Relaxed point defects in YAlS3 (Ama2)

Each is one defect in a periodic cell, named by the atoms that it adds and removes. Nearby atoms may have rearranged, and its site needn't be the most stable one. Unless it was free, the lattice is the bulk crystal's, which may come from another functional.

One interstitial H atom (Al10HS30Y10, charge -1), loosely relaxed in r2SCAN+rVV10:
51
Lattice="-7.7287 0 6.3266 0 -10.3652 3.1633 11.593 0 6.3266" pbc="T T T"
S 0.915 -2.352 1.324
Y 0.985 -6.835 3.317
Al 0.937 -2.41 3.533
Al 4.828 -2.398 3.545
Al -2.91 -2.466 3.555
S -0.998 -1.533 4.41
S 2.877 -1.463 4.352
S 6.773 -1.549 4.426
S -1.049 -8.055 4.519
S -2.895 -4.495 4.642
S 0.97 -4.43 4.62
S 4.787 -4.445 4.575
S 2.949 -7.96 4.667
Y -4.857 -3.553 6.322
Y 6.756 -3.584 6.296
Y -0.966 -3.522 6.347
Y 2.898 -3.399 6.31
Al -1.064 -7.905 6.719
Al 6.853 -7.928 6.705
Al -4.891 -7.897 6.812
Al 2.913 -7.925 6.927
S 0.829 -8.882 7.448
S 4.974 -8.909 7.467
S -2.957 -8.814 7.634
S 8.698 -8.845 7.711
S 2.912 -5.7 7.664
S 8.705 -2.413 7.672
S -2.92 -2.297 7.666
S 4.877 -2.278 7.679
S 0.94 -2.238 7.687
S -0.957 -5.869 7.773
S 6.729 -5.892 7.766
S -4.856 -5.847 7.844
S 10.622 -5.821 7.96
H 2.9 -8.024 8.701
Y 1.135 -7.007 9.366
Y 4.669 -7.027 9.383
Y -2.862 -6.835 9.543
Y 8.587 -6.827 9.553
Al 0.963 -2.479 9.887
Al 4.83 -2.496 9.882
S 2.9 -1.588 10.746
S 6.754 -1.559 10.736
S -0.877 -8.028 10.829
S 6.669 -8.009 10.937
S 4.854 -4.555 10.881
S 0.933 -4.549 10.867
S 2.899 -7.896 11.151
Y 2.887 -3.654 12.591
Al 2.914 -7.89 13.315
S 4.845 -8.839 14.099

One interstitial H atom (Al10HS30Y10, atomic moments summing to 0.6 μB), loosely relaxed in r2SCAN+rVV10:
51
Lattice="-7.7287 0 6.3266 0 -10.3652 3.1633 11.593 0 6.3266" pbc="T T T"
S 0.958 -2.27 1.398
Y 1.083 -6.813 3.167
Al -2.903 -2.405 3.585
Al 0.966 -2.416 3.602
Al 4.82 -2.409 3.621
S -4.835 -1.479 4.43
S -0.971 -1.504 4.45
S 2.888 -1.511 4.479
S 6.751 -1.513 4.479
S -0.887 -8.01 4.581
S -2.91 -4.45 4.629
S 0.967 -4.475 4.629
S 2.878 -8.206 4.687
S 4.809 -4.47 4.656
Y -0.973 -3.491 6.344
Y -4.836 -3.447 6.339
Y 2.874 -3.52 6.379
Y 6.757 -3.517 6.377
Al -4.828 -7.905 6.755
Al -0.961 -7.917 6.779
Al 6.77 -7.897 6.826
Al 2.879 -7.964 6.943
S -2.905 -8.804 7.646
S 8.708 -8.81 7.646
S 0.932 -8.854 7.702
S 4.848 -8.829 7.705
S -4.837 -5.805 7.697
S -2.894 -2.288 7.74
S 0.952 -2.301 7.737
S 4.812 -2.295 7.715
S 8.69 -2.281 7.709
S 2.88 -5.874 7.84
S 10.671 -5.852 7.831
S -0.952 -5.84 7.771
S 6.778 -5.845 7.844
Y -2.934 -6.733 9.431
Y 0.9 -6.827 9.576
Y 4.842 -6.801 9.576
Y 8.753 -6.826 9.557
Al 0.953 -2.411 9.943
Al 4.813 -2.391 9.921
S 2.885 -1.502 10.796
S -1.047 -7.991 10.943
S 2.887 -8.001 10.917
S 6.789 -8.044 10.886
H -3.431 -8.289 10.992
S 0.959 -4.469 10.975
S 4.826 -4.44 10.96
Y 2.897 -3.509 12.696
Al 2.915 -7.905 13.121
S 4.854 -8.824 13.965

One interstitial H atom (Al20HS60Y20, charge +1), relaxed in r2SCAN+rVV10:
101
Lattice="-3.8643 10.3652 -9.4899 -3.8643 -10.3652 -9.4899 -7.7287 0 12.6533" pbc="T T T"
Al -6.759 -2.517 -15.397
S -6.747 1.673 -14.59
S -8.658 -1.537 -14.535
H -6.707 0.349 -14.319
Y -6.755 3.649 -12.503
S -6.759 -2.312 -11.264
S -8.676 2.312 -11.293
S -4.84 2.313 -11.288
S -4.826 -5.885 -11.196
S -6.772 5.934 -11.156
Y -6.77 -6.845 -9.488
Y -4.821 6.87 -9.446
Al -10.623 -2.427 -9.061
Al -6.763 -2.436 -9.057
Al -8.683 2.432 -9.076
Al -4.828 2.431 -9.071
S -12.555 -1.526 -8.199
S -8.69 -1.525 -8.202
S -4.831 -1.529 -8.2
S -10.613 1.532 -8.22
S -6.757 1.529 -8.217
S -4.834 -8.11 -8.135
S -8.677 4.503 -8.065
S -6.752 8.096 -8.092
S -6.761 -4.503 -8.033
S -4.817 4.494 -8.05
Y -8.697 -3.52 -6.308
Y -4.832 -3.521 -6.316
Y -10.604 3.546 -6.343
Y -6.751 3.536 -6.321
Y -2.898 3.489 -6.313
Al -5.028 -7.915 -5.968
Al -6.766 7.953 -5.89
S -6.822 -8.87 -5.016
S -12.532 2.275 -4.978
S -8.696 -5.879 -4.873
S -4.789 -5.928 -4.892
S -10.634 -2.314 -4.941
S -6.756 -2.333 -4.931
S -2.901 -2.346 -4.92
S -8.689 2.338 -4.946
S -4.839 2.3 -4.948
S -10.625 5.876 -4.868
S -6.752 5.891 -4.877
S -2.898 5.827 -4.85
Y -10.635 -6.841 -3.14
Y -6.775 -6.823 -3.13
Y -4.829 6.834 -3.128
Y -8.689 6.851 -3.142
Al -12.352 2.475 -2.809
Al -10.622 -2.428 -2.739
Al -6.761 -2.421 -2.727
Al -2.899 -2.37 -2.715
Al -8.641 2.441 -2.743
Al -4.819 2.423 -2.744
S -12.586 -1.543 -1.881
S -8.698 -1.52 -1.875
S -4.84 -1.494 -1.863
S -0.956 -1.501 -1.862
S -10.561 1.504 -1.864
S -6.742 1.517 -1.873
S -2.892 1.517 -1.883
S -8.692 -8.049 -1.781
S -10.627 8.047 -1.772
S -6.756 8.06 -1.777
S -10.634 -4.483 -1.708
S -6.742 -4.482 -1.697
S -12.588 4.456 -1.725
S -8.69 4.493 -1.709
S -4.83 4.484 -1.715
Y -12.559 -3.538 0.035
Y -8.699 -3.517 0.017
Y -10.611 3.538 0.029
Y -6.755 3.519 0.022
Y -4.845 -3.468 0.057
Al -8.689 -7.936 0.425
Al -10.625 7.948 0.433
S -10.617 -8.842 1.289
S -8.697 -5.871 1.448
S -10.632 -2.316 1.389
S -6.789 -2.284 1.4
S -8.697 2.309 1.382
S -4.825 2.307 1.392
S -6.756 5.872 1.448
S -10.648 5.88 1.452
Y -10.62 -6.835 3.17
Y -8.688 6.826 3.169
Al -10.629 -2.434 3.595
Al -6.769 -2.421 3.604
Al -8.705 2.427 3.59
Al -4.881 2.429 3.594
S -10.635 1.509 4.431
S -8.704 -1.52 4.458
S -4.834 -1.515 4.458
S -6.786 1.515 4.459
S -10.623 -4.499 4.622
S -8.702 4.484 4.619
S -10.604 8.055 4.554
Y -8.69 -3.508 6.341
S -8.69 2.296 7.712
Al -8.687 2.418 9.916

One interstitial H atom (Al10HS30Y10, charge +1), relaxed in HSE06:
51
Lattice="-7.7287 0 6.3266 0 -10.3652 3.1633 11.593 0 6.3266" pbc="T T T"
S 0.987 -2.333 1.372
Y 0.968 -6.863 3.14
Al 0.963 -2.537 3.56
Al -2.909 -2.432 3.58
Al 4.833 -2.446 3.58
S -0.935 -1.564 4.428
S 2.864 -1.566 4.424
S -4.838 -1.54 4.445
S 6.741 -1.511 4.442
S -0.98 -8.108 4.476
S 2.934 -8.084 4.482
S -2.891 -4.491 4.6
S 0.967 -4.55 4.632
S 4.837 -4.488 4.632
Y -4.838 -3.545 6.307
Y -0.972 -3.541 6.329
Y 2.892 -3.531 6.338
Y 6.743 -3.464 6.372
Al -1.157 -7.922 6.641
Al 3.102 -7.885 6.649
Al -4.865 -7.932 6.715
Al 6.805 -7.914 6.707
S 0.985 -8.689 7.513
S -2.949 -8.861 7.602
S 4.894 -8.845 7.591
S 8.709 -8.825 7.567
S -0.907 -5.949 7.729
S 2.87 -5.92 7.749
S 6.759 -5.868 7.744
S -2.903 -2.381 7.705
S 0.955 -2.372 7.716
S 4.79 -2.305 7.711
S 8.698 -2.285 7.709
H 1.044 -10.013 7.766
S -4.829 -5.891 7.763
S 10.646 -5.877 7.755
Y -2.889 -6.805 9.468
Y 4.851 -6.817 9.491
Y 8.698 -6.824 9.451
Y 0.983 -6.713 9.622
Al 0.956 -2.39 9.922
Al 4.811 -2.422 9.916
S -0.952 -8.03 10.823
S 2.903 -8.042 10.825
S 6.777 -8.018 10.84
S 2.887 -1.511 10.782
S 4.796 -4.483 10.931
S 0.943 -4.436 10.986
Y 2.899 -3.493 12.682
Al 2.905 -7.925 13.038
S 4.819 -8.847 13.898

One interstitial H atom (Al10HS30Y10, atomic moments summing to 0.5 μB), relaxed in HSE06:
51
Lattice="-7.7287 0 6.3266 0 -10.3652 3.1633 11.593 0 6.3266" pbc="T T T"
S 0.957 -2.281 1.404
Y 1.081 -6.816 3.148
Al -2.903 -2.418 3.587
Al 0.968 -2.435 3.604
Al 4.819 -2.432 3.616
S -4.836 -1.489 4.42
S -0.968 -1.52 4.445
S 2.891 -1.523 4.469
S 6.747 -1.528 4.473
S -0.877 -7.987 4.59
S -2.913 -4.45 4.641
S 0.969 -4.483 4.642
S 2.843 -8.194 4.71
S 4.809 -4.481 4.66
Y -0.974 -3.498 6.346
Y -4.835 -3.44 6.339
Y 2.878 -3.515 6.374
Y 6.755 -3.517 6.374
Al -4.823 -7.885 6.754
Al -0.963 -7.895 6.783
Al 6.778 -7.875 6.817
Al 2.882 -7.96 6.966
S -2.905 -8.798 7.636
S 8.713 -8.793 7.636
S 0.927 -8.838 7.709
S 4.86 -8.821 7.692
S -4.832 -5.796 7.706
S -2.89 -2.296 7.739
S 0.954 -2.318 7.739
S 4.816 -2.308 7.717
S 8.689 -2.294 7.713
S 2.879 -5.872 7.849
S -0.961 -5.837 7.793
S 10.674 -5.843 7.824
S 6.786 -5.839 7.852
Y -2.946 -6.756 9.433
Y 0.896 -6.814 9.577
Y 4.854 -6.796 9.57
Y 8.773 -6.82 9.551
Al 0.953 -2.423 9.944
Al 4.814 -2.406 9.921
S 2.886 -1.513 10.789
S -1.05 -7.973 10.94
S 2.891 -7.975 10.909
S 6.801 -8.024 10.884
H -3.485 -8.354 10.973
S 0.959 -4.465 10.99
S 4.828 -4.44 10.972
Y 2.897 -3.507 12.696
Al 2.917 -7.883 13.113
S 4.855 -8.81 13.943

One interstitial H atom (Al10HS30Y10, charge -1), relaxed in HSE06:
51
Lattice="-7.7287 0 6.3266 0 -10.3652 3.1633 11.593 0 6.3266" pbc="T T T"
S 0.911 -2.372 1.322
Y 0.982 -6.833 3.311
Al 0.934 -2.428 3.529
Al 4.826 -2.415 3.541
Al -2.911 -2.481 3.553
S 2.875 -1.481 4.343
S 6.769 -1.563 4.42
S -0.998 -1.549 4.407
S -1.049 -8.036 4.522
S 0.97 -4.432 4.631
S 4.783 -4.448 4.585
S 2.947 -7.938 4.668
S -2.897 -4.496 4.65
Y -4.861 -3.559 6.319
Y 6.757 -3.589 6.293
Y -0.969 -3.528 6.348
Y 2.898 -3.405 6.311
Al -1.061 -7.886 6.72
Al 6.854 -7.909 6.701
Al -4.891 -7.878 6.807
Al 2.915 -7.908 6.927
S 0.83 -8.863 7.447
S 4.977 -8.888 7.462
S -2.957 -8.797 7.623
S 8.702 -8.826 7.696
S 2.917 -5.705 7.687
S 8.709 -2.432 7.672
S -2.924 -2.315 7.665
S 0.938 -2.258 7.689
S 4.88 -2.298 7.679
S -0.95 -5.866 7.792
S 6.72 -5.89 7.779
S -4.856 -5.845 7.858
S 10.624 -5.813 7.968
H 2.905 -8.036 8.722
Y 1.139 -7.005 9.365
Y 4.67 -7.027 9.382
Y -2.86 -6.835 9.541
Y 8.591 -6.822 9.546
Al 0.96 -2.494 9.887
Al 4.83 -2.514 9.88
S 2.899 -1.607 10.742
S 6.753 -1.577 10.732
S -0.87 -8.002 10.828
S 6.669 -7.987 10.934
S 0.932 -4.55 10.876
S 4.854 -4.559 10.891
S 2.902 -7.876 11.138
Y 2.886 -3.662 12.586
Al 2.915 -7.865 13.301
S 4.842 -8.818 14.085
